Relaxed structures: Fm-3m KI(100) on I-42d SiO2(001)

1 cell of KI(100) on 1 of SiO2(001), with [01-1] along [100]; the film is strained by −1.5% and −1.5% in the plane and +0.5% along its normal. The learned potential PET-MAD placed the film on the substrate, for up to three pairs of terminations. DFT then relaxed up to 6 Å on each side of the interface, with the rest of the substrate held and the rest of the film rigid, and the same atoms of each slab alone.

The interface (6 I, 6 K, 20 O and 10 Si atoms), relaxed in r2SCAN+rVV10:
42
Lattice="4.8856 0 0 0 4.8856 0 0 0 50.4" pbc="T T F"
O 2.179 3.161 6.875
Si 2.685 4.274 7.762
O 4.204 4.529 8.177
O 1.787 0.417 8.621
Si 0.332 0.199 9.301
O 4.628 1.563 9.916
O 0.553 3.999 10.476
Si 0.057 2.606 11.109
O 1.199 1.95 12.04
O 3.629 2.931 11.976
Si 2.443 2.443 12.942
O 2.97 1.221 13.855
O 1.916 3.664 13.855
Si 2.443 0 14.767
O 1.221 0.527 15.679
O 3.664 4.359 15.679
Si 0 0 16.591
O 4.359 1.221 17.504
O 0.527 3.664 17.504
Si 0 2.443 18.416
O 1.252 1.962 19.311
O 3.703 2.916 19.389
Si 2.381 2.624 20.255
O 1.93 4.042 20.857
O 2.631 1.606 21.479
Si 2.015 0.231 22.05
O 0.535 0.415 22.655
O 2.957 4.685 23.303
Si 4.531 4.356 23.627
O 4.876 2.86 23.764
K 2.301 2.382 24.892
I 4.767 0.274 26.061
I 2.171 1.818 29.345
K 4.609 4.233 29.475
K 2.169 1.811 32.922
I 4.612 4.254 32.922
I 2.169 1.811 36.445
K 4.612 4.254 36.445
I 4.619 4.264 39.938
K 2.177 1.82 39.966
K 4.617 4.262 43.423
I 2.172 1.821 43.483

The strained slab of Fm-3m KI(100) alone (6 I and 6 K atoms), relaxed in r2SCAN+rVV10:
12
Lattice="4.8856 0 0 0 4.8856 0 0 0 30.72" pbc="T T F"
K 2.173 1.811 6.624
I 4.614 4.255 6.561
I 2.17 1.808 10.106
K 4.614 4.25 10.078
K 2.168 1.801 13.598
I 4.611 4.244 13.598
I 2.168 1.801 17.12
K 4.611 4.244 17.12
K 2.176 1.81 20.642
I 4.618 4.254 20.614
K 4.616 4.252 24.099
I 2.171 1.811 24.159
